Relaxed surfaces of Sc5CN4 (I4/m)

Miller indices refer to the conventional cell with roughly a = 7.2 Å, c = 4.5 Å. A slab's termination, or an adsorbate's site, needn't be the most stable one. Unless it was free, the lattice is the bulk crystal's, which may come from another functional.

A (310) slab with Sc8 beyond the crystal's formula (10 C, 40 N and 58 Sc atoms), relaxed in r2SCAN:
108
Lattice="9.0163 0 0 -2.2541 11.3655 0 0 0 26.3456" pbc="T T F"
C 6.76 2.257 7.443
Sc 6.737 4.599 7.371
N 4.509 9.056 7.439
Sc -0.109 2.447 7.538
Sc 4.607 2.443 7.536
N 4.504 4.549 7.495
N 0.001 4.557 7.504
N 2.245 6.799 7.506
N 6.767 6.797 7.492
Sc 2.402 8.905 7.482
Sc 6.61 8.917 7.473
Sc 2.273 4.711 7.554
Sc -0.038 6.663 7.63
Sc 4.531 6.76 7.628
Sc 4.506 11.336 7.606
N 4.479 2.246 9.635
N 0.026 2.251 9.641
C 2.229 9.119 9.598
C 6.789 9.114 9.598
N 6.761 0.024 9.695
N 2.255 4.541 9.67
N -0.014 6.785 9.711
N 4.521 6.788 9.72
Sc 6.758 2.172 9.783
Sc 0.093 4.528 9.802
Sc 4.419 4.543 9.789
Sc 2.239 6.848 9.821
Sc 6.774 6.889 9.811
Sc 4.504 9.113 9.793
Sc 0.079 0.004 9.864
N 2.252 0.039 9.922
Sc 4.43 0.001 9.868
Sc 2.257 2.195 9.885
Sc 0.004 9.169 9.872
N 2.253 2.272 12.027
N 6.764 2.262 12.002
C -0.01 4.535 12.003
C 4.522 4.533 11.981
Sc -0.004 6.821 12.046
Sc 4.513 6.82 12.031
N 6.764 6.844 12.03
N 2.253 6.85 12.03
N -0.001 9.084 12.036
N 4.509 9.096 12.011
N 2.264 11.356 12.016
Sc 4.501 11.352 12.043
N 6.75 11.357 12.014
Sc -0.016 2.293 12.062
Sc 4.524 2.284 12.068
Sc 2.253 4.541 12.067
Sc 6.765 4.542 12.131
Sc 2.26 9.086 12.081
Sc 6.757 9.086 12.075
Sc 0.008 11.362 12.082
Sc 9.014 0.005 14.215
Sc 4.509 0.005 14.279
C 6.772 0.012 14.343
N -0.002 2.285 14.343
Sc 2.238 2.262 14.278
N 4.51 2.275 14.319
Sc 6.778 2.254 14.284
Sc 4.5 4.55 14.264
Sc 0.007 4.559 14.303
N 2.244 4.555 14.33
N 6.774 4.554 14.332
N -0.001 6.816 14.334
Sc 2.248 6.826 14.265
N 4.509 6.828 14.31
Sc 6.767 6.825 14.271
Sc -0.005 9.092 14.314
N 2.255 9.061 14.315
Sc 4.513 9.091 14.3
N 6.761 9.067 14.316
C 2.24 0.013 14.364
N 4.51 4.507 16.424
Sc 6.669 0.018 16.544
Sc 4.506 2.351 16.461
Sc 2.332 4.545 16.477
Sc 6.683 4.543 16.482
Sc 4.504 6.743 16.474
Sc 6.75 9.023 16.535
Sc 2.27 9.064 16.525
Sc 2.343 0.003 16.557
Sc 0.004 2.375 16.563
Sc 0.005 6.798 16.553
N -0.013 9.123 16.626
N 4.523 9.126 16.634
N 4.508 0.005 16.676
N 2.283 2.3 16.711
N 6.737 2.295 16.705
N 0.001 4.522 16.651
C 2.279 6.792 16.748
C 6.735 6.798 16.748
Sc 0.002 4.576 18.74
Sc -0.023 9.152 18.717
Sc 4.546 9.248 18.716
Sc 2.155 2.103 18.809
Sc 6.871 2.1 18.807
N 2.263 9.112 18.84
Sc 2.235 11.201 18.792
N 4.507 11.355 18.841
C 0.002 2.289 18.902
N 0 6.856 18.907
Sc 2.106 7.007 18.863
Sc 6.915 6.995 18.873
N 6.757 9.115 18.854
N 0.004 11.363 18.85
Sc -2.229 11.312 18.974

A (310) slab with CSc5 beyond the crystal's formula (10 C, 36 N and 50 Sc atoms), relaxed in r2SCAN:
96
Lattice="9.0163 0 0 -2.2541 11.3655 0 0 0 24.0726" pbc="T T F"
C 2.272 2.23 7.413
C 6.742 2.228 7.421
Sc -0.002 2.117 7.54
Sc 4.508 2.462 7.544
N 2.223 6.773 7.51
N 6.791 6.779 7.515
Sc 2.281 8.864 7.533
N 0.032 9.093 7.47
N 4.479 9.095 7.475
Sc 2.399 4.594 7.565
N 4.512 4.609 7.557
Sc 6.625 4.594 7.573
Sc 4.544 6.846 7.615
Sc -0.036 6.992 7.6
Sc 6.736 9.048 7.564
Sc -0.179 11.308 7.581
Sc 4.68 11.302 7.589
N 6.759 11.321 7.556
N 2.266 0.008 9.709
N 6.751 0.009 9.725
N 0 2.287 9.719
Sc 2.259 2.267 9.743
N 4.508 2.263 9.719
Sc 6.757 2.267 9.742
N 2.239 4.549 9.688
N 6.777 4.538 9.699
N -0.001 6.782 9.703
N 4.509 6.805 9.734
C 2.255 9.122 9.693
Sc 4.511 4.563 9.82
Sc 2.237 6.793 9.813
Sc 6.778 6.815 9.808
Sc 0.01 9.126 9.791
Sc 4.499 9.094 9.782
C 6.762 9.083 9.75
Sc 6.76 11.345 9.841
Sc 4.51 0.021 9.923
Sc -0.002 4.53 9.867
N 4.512 0.005 12.006
Sc 6.772 0.019 12.038
N 9.012 0.01 12.023
N 6.766 2.244 12.044
Sc 0.001 2.252 12.016
N 2.251 2.258 12.023
Sc 4.507 2.28 12.038
C 0 4.546 12.036
Sc 2.264 4.541 12.039
C 4.508 4.546 12.036
Sc 6.752 4.552 12.034
N 2.251 6.848 12.028
Sc 4.51 6.812 12.035
N 6.766 6.834 12.049
N 0.004 9.083 12.05
Sc 2.244 9.073 12.035
Sc 6.772 9.071 12.018
Sc 2.244 0.022 12.054
Sc -0.001 6.841 12.056
N 4.505 9.088 12.067
Sc 4.506 9.071 14.149
Sc 0.002 4.562 14.205
Sc 0.003 9.113 14.232
C 2.255 0.01 14.322
Sc 2.238 2.278 14.265
N 4.507 2.287 14.339
Sc 6.779 2.3 14.26
Sc 4.506 4.529 14.252
Sc 2.26 6.825 14.331
Sc 6.757 6.826 14.33
N 2.266 9.083 14.347
Sc 6.752 11.332 14.282
Sc 2.263 11.364 14.29
N 0.001 2.31 14.37
N 6.777 4.543 14.385
N 2.239 4.554 14.373
N 0 6.805 14.354
N 4.509 6.83 14.353
N 6.75 9.084 14.364
C 4.507 11.336 14.38
Sc 2.28 0.045 16.509
Sc 6.735 0.229 16.54
Sc 0.036 2.101 16.473
Sc 4.473 2.247 16.457
Sc 2.391 4.498 16.5
N 4.505 4.484 16.515
Sc 6.618 4.498 16.507
Sc 4.508 6.631 16.529
Sc 0.002 6.976 16.532
N 0.003 9.136 16.517
Sc 2.083 9.156 16.484
Sc 6.941 9.15 16.492
N 8.985 -0.001 16.602
N 2.225 2.313 16.558
N 6.793 2.319 16.563
N 2.284 11.363 16.597
C 2.274 6.864 16.651
C 6.744 6.862 16.659

A (310) slab with Sc8 beyond the crystal's formula (10 C, 40 N and 58 Sc atoms), relaxed in r2SCAN:
108
Lattice="9.0163 0 0 2.2541 11.3655 0 0 0 26.3456" pbc="T T F"
C 6.762 2.239 7.426
Sc 8.897 2.223 7.526
Sc 4.605 2.414 7.532
N 4.501 4.566 7.505
N 2.257 6.806 7.495
N 6.774 6.802 7.49
Sc 6.882 8.924 7.497
Sc 2.138 8.953 7.507
N 9.016 9.038 7.454
Sc 6.698 4.575 7.577
Sc 2.352 4.718 7.576
Sc 4.553 6.715 7.628
Sc 9.014 6.887 7.621
Sc 9.003 11.328 7.64
N 4.469 2.238 9.613
N 9.05 2.235 9.592
N 2.248 4.535 9.637
C 2.278 9.12 9.612
C 6.736 9.124 9.602
N 6.754 0.02 9.708
N 6.779 4.535 9.671
N 4.516 6.808 9.703
N 9.021 6.793 9.703
Sc 6.762 2.256 9.786
Sc 4.5 4.534 9.818
Sc 9.03 4.535 9.845
Sc 2.263 6.836 9.818
Sc 6.764 6.815 9.81
Sc 9.012 9.12 9.813
N 2.249 0.045 9.923
Sc 4.429 0.009 9.879
Sc 2.249 2.213 9.882
Sc 4.509 9.164 9.873
Sc 2.323 11.363 9.881
N 2.25 2.273 12.028
N 6.765 2.253 12.014
C 4.51 4.531 11.991
Sc 6.766 4.542 12.038
C 9.02 4.533 12.001
N 2.253 6.849 12.03
Sc 4.511 6.827 12.045
N 6.767 6.849 12.029
Sc 9.018 6.822 12.047
N 4.508 9.085 12.041
N 9.015 9.091 12.022
N 6.77 11.36 12.017
Sc 9.016 11.364 12.044
N 11.256 11.362 12.021
Sc 4.516 2.277 12.077
Sc 9.008 2.274 12.093
Sc 2.255 4.544 12.057
Sc 2.246 9.091 12.084
Sc 6.768 9.088 12.078
Sc 4.505 11.361 12.084
Sc 4.508 0.002 14.288
C 6.758 0.013 14.345
Sc 9.013 0.004 14.308
Sc 2.246 2.27 14.268
N 4.512 2.273 14.318
Sc 6.771 2.272 14.253
N 9.013 2.293 14.332
N 6.777 4.549 14.324
Sc 9.017 4.547 14.301
N 2.246 4.551 14.328
Sc 4.512 4.551 14.262
Sc 2.248 6.824 14.268
N 4.509 6.827 14.305
Sc 6.77 6.82 14.262
N 9.018 6.821 14.323
N 2.249 9.063 14.317
Sc 4.505 9.085 14.301
N 6.763 9.062 14.315
Sc 9.014 9.089 14.298
C 2.252 0.015 14.355
N 4.514 4.501 16.422
Sc 2.262 0.012 16.528
Sc 6.748 0.011 16.501
Sc 4.513 2.334 16.464
Sc 2.333 4.538 16.467
Sc 6.693 4.549 16.465
Sc 4.507 6.748 16.473
Sc 9.02 6.792 16.533
Sc 2.252 9.097 16.536
Sc 6.753 9.075 16.527
Sc 9.016 2.29 16.559
N 9.025 4.526 16.637
N 4.5 9.103 16.643
N 9.011 9.119 16.643
N 4.515 0.012 16.709
N 9 0.011 16.675
N 2.293 2.308 16.732
C 2.28 6.788 16.744
C 6.738 6.792 16.733
N 6.729 2.312 16.754
Sc 9.029 4.583 18.705
Sc 9.018 9.025 18.725
Sc 4.464 9.196 18.718
Sc 2.158 2.132 18.814
Sc 6.882 2.324 18.82
Sc 2.134 6.987 18.849
Sc 6.878 6.958 18.839
Sc 6.664 11.194 18.77
Sc 2.318 11.337 18.769
N 4.516 11.345 18.841
C 9.016 2.307 18.92
N 9.016 6.874 18.891
N 2.242 9.11 18.855
N 6.76 9.105 18.851

A (001) slab (5 C, 20 N and 25 Sc atoms), relaxed in r2SCAN:
50
Lattice="7.1881 0 0 0 7.1881 0 0 0 23.9163" pbc="T T F"
C 0 0 7.437
Sc 4.983 0.746 7.499
N 2.884 1.43 7.484
Sc 0.746 2.205 7.499
N 5.758 2.884 7.484
Sc 3.594 3.594 7.476
N 1.43 4.304 7.484
Sc 6.442 4.983 7.499
N 4.304 5.758 7.484
Sc 2.205 6.442 7.499
Sc 0 0 9.706
N 5.024 0.72 9.68
Sc 2.853 1.419 9.708
N 0.72 2.164 9.68
Sc 5.769 2.853 9.708
C 3.594 3.594 9.688
Sc 1.419 4.335 9.708
N 6.468 5.024 9.68
Sc 4.335 5.769 9.708
N 2.164 6.468 9.68
C 0 0 11.958
Sc 4.999 0.736 11.958
N 2.876 1.416 11.958
Sc 0.736 2.189 11.958
N 5.772 2.876 11.958
Sc 3.594 3.594 11.958
N 1.416 4.312 11.958
Sc 6.452 4.999 11.958
N 4.312 5.772 11.958
Sc 2.189 6.452 11.958
Sc 0 0 14.21
N 5.024 0.72 14.236
Sc 2.853 1.419 14.208
N 0.72 2.164 14.236
Sc 5.769 2.853 14.208
C 3.594 3.594 14.229
Sc 1.419 4.335 14.208
N 6.468 5.024 14.236
Sc 4.335 5.769 14.208
N 2.164 6.468 14.236
Sc 4.983 0.746 16.417
N 2.884 1.43 16.433
Sc 0.746 2.205 16.417
N 5.758 2.884 16.433
Sc 3.594 3.594 16.44
N 1.43 4.304 16.433
Sc 6.442 4.983 16.417
N 4.304 5.758 16.433
Sc 2.205 6.442 16.417
C 0 0 16.479
